Relaxed structures from a DFT study of one Mn atom on free-standing monolayer h-BN with a Stone-Wales defect

They can include metastable forms and reference structures, such as a clean host or a free molecule. Learned potentials proposed many of the starting structures, and made any amorphous part.

A slab (36 B and 36 N atoms), relaxed in r2SCAN+rVV10:
72
Lattice="14.9964 0 0 -7.4982 12.9873 0 0 0 14" pbc="T T F"
B 1.874 0.361 0.03
B 4.373 0.361 0.03
B 6.873 0.361 0.031
B 9.372 0.361 0.031
B 11.872 0.361 0.03
B 14.371 0.361 0.03
N -0.625 1.804 0.03
N 1.874 1.804 0.03
N 4.373 1.804 0.03
N 6.873 1.804 0.031
N 9.372 1.804 0.031
N 11.872 1.804 0.03
B 0.624 2.526 0.03
B 3.124 2.526 0.03
B 5.623 2.526 0.031
B 8.122 2.526 0.031
B 10.622 2.526 0.031
B 13.121 2.526 0.03
N -1.875 3.969 0.03
N 0.624 3.969 0.03
N 3.124 3.969 0.03
N 5.623 3.969 0.031
N 8.122 3.969 0.031
N 10.622 3.969 0.031
B -0.625 4.69 0.03
B 1.874 4.69 0.03
B 4.373 4.69 0.031
B 6.873 4.69 0.031
B 9.372 4.69 0.031
B 11.872 4.69 0.031
N -3.125 6.133 0.031
N -0.625 6.133 0.031
N 1.874 6.133 0.031
N 4.373 6.133 0.031
N 6.873 6.133 0.031
N 9.372 6.133 0.032
B -1.875 6.855 0.031
B 0.624 6.855 0.031
B 3.124 6.855 0.031
B 5.623 6.855 0.031
B 8.122 6.855 0.031
B 10.622 6.855 0.031
N -4.375 8.298 0.031
N -1.875 8.298 0.031
N 0.624 8.298 0.031
N 3.124 8.298 0.031
N 5.623 8.298 0.031
N 8.122 8.298 0.031
B -3.125 9.019 0.031
B -0.626 9.019 0.031
B 1.874 9.019 0.031
B 4.373 9.019 0.031
B 6.873 9.019 0.031
B 9.372 9.019 0.031
N -5.624 10.462 0.03
N -3.125 10.462 0.031
N -0.626 10.462 0.031
N 1.874 10.462 0.031
N 4.373 10.462 0.031
N 6.873 10.462 0.031
B -4.375 11.184 0.03
B -1.875 11.184 0.031
B 0.624 11.184 0.031
B 3.124 11.184 0.031
B 5.623 11.184 0.03
B 8.122 11.184 0.03
N -6.874 12.627 0.03
N -4.375 12.627 0.03
N -1.875 12.627 0.031
N 0.624 12.627 0.031
N 3.124 12.627 0.031
N 5.623 12.627 0.03
